Relaxed crystal structures

Mn3OsO6 (P1), relaxed in r2SCAN+U:
{"group": "P1", "cell": {"a": 5.689, "b": 5.538, "c": 5.582, "alpha": 55.53, "beta": 53.99, "gamma": 56.24}, "sites": [["Mn", "1a", 0.365, 0.365, 0.365], ["Mn", "1a", 0.6429, 0.645, 0.6332], ["Os", "1a", 0.1614, 0.1568, 0.1561], ["Mn", "1a", 0.8518, 0.8404, 0.8491], ["O", "1a", 0.4107, 0.0521, 0.7799], ["O", "1a", 0.7898, 0.4367, 0.064], ["O", "1a", 0.0419, 0.7761, 0.447], ["O", "1a", 0.2526, 0.5348, 0.9619], ["O", "1a", 0.943, 0.2244, 0.5677], ["O", "1a", 0.5486, 0.9457, 0.2271]]}

Mn3ReO6 (P1), relaxed in r2SCAN+U:
{"group": "P1", "cell": {"a": 5.623, "b": 5.554, "c": 5.558, "alpha": 56.77, "beta": 56.17, "gamma": 57.29}, "sites": [["Mn", "1a", 0.365, 0.365, 0.365], ["Mn", "1a", 0.65, 0.6359, 0.6505], ["Re", "1a", 0.1524, 0.1454, 0.163], ["Mn", "1a", 0.8734, 0.8452, 0.8825], ["O", "1a", 0.3885, 0.0527, 0.81], ["O", "1a", 0.789, 0.4095, 0.0678], ["O", "1a", 0.0371, 0.7828, 0.4278], ["O", "1a", 0.2642, 0.5159, 0.9626], ["O", "1a", 0.9517, 0.2468, 0.5318], ["O", "1a", 0.515, 0.9393, 0.2741]]}

Mn2TiRuO6 (R3), relaxed in HSE06:
{"group": "R3", "cell": {"a": 5.147, "c": 14.251}, "sites": [["Mn", "3a", 0, 0, 0.361], ["Mn", "3a", 0, 0, 0.6383], ["Ru", "3a", 0, 0, 0.1538], ["Ti", "3a", 0, 0, 0.845], ["O", "9b", 0.3227, 0.0248, 0.2399], ["O", "9b", 0.6884, 0.9784, 0.7524]]}

Mn2TiRuO6 (R-3), relaxed in r2SCAN+U:
{"group": "R-3", "cell": {"a": 5.151, "c": 28.497}, "sites": [["Mn", "6c", 0, 0, 0.0704], ["Mn", "6c", 0, 0, 0.4304], ["Ti", "6c", 0, 0, 0.1766], ["Ru", "6c", 0, 0, 0.3293], ["O", "18f", 0.0142, 0.3144, 0.3732], ["O", "18f", 0.0162, 0.3784, 0.5387]]}

Mn2TiRuO6 (Ibca), relaxed in r2SCAN+U:
{"group": "Ibca", "cell": {"a": 9.454, "b": 9.802, "c": 9.556}, "sites": [["Ru", "8a", 0, 0, 0], ["Ti", "8c", 0.2844, 0, 0.25], ["Mn", "8d", 0.25, 0.2774, 0], ["Mn", "8e", 0, 0.25, 0.2761], ["O", "16f", 0.1421, 0.1232, 0.8944], ["O", "16f", 0.14, 0.9148, 0.1424], ["O", "16f", 0.914, 0.1315, 0.1278]]}
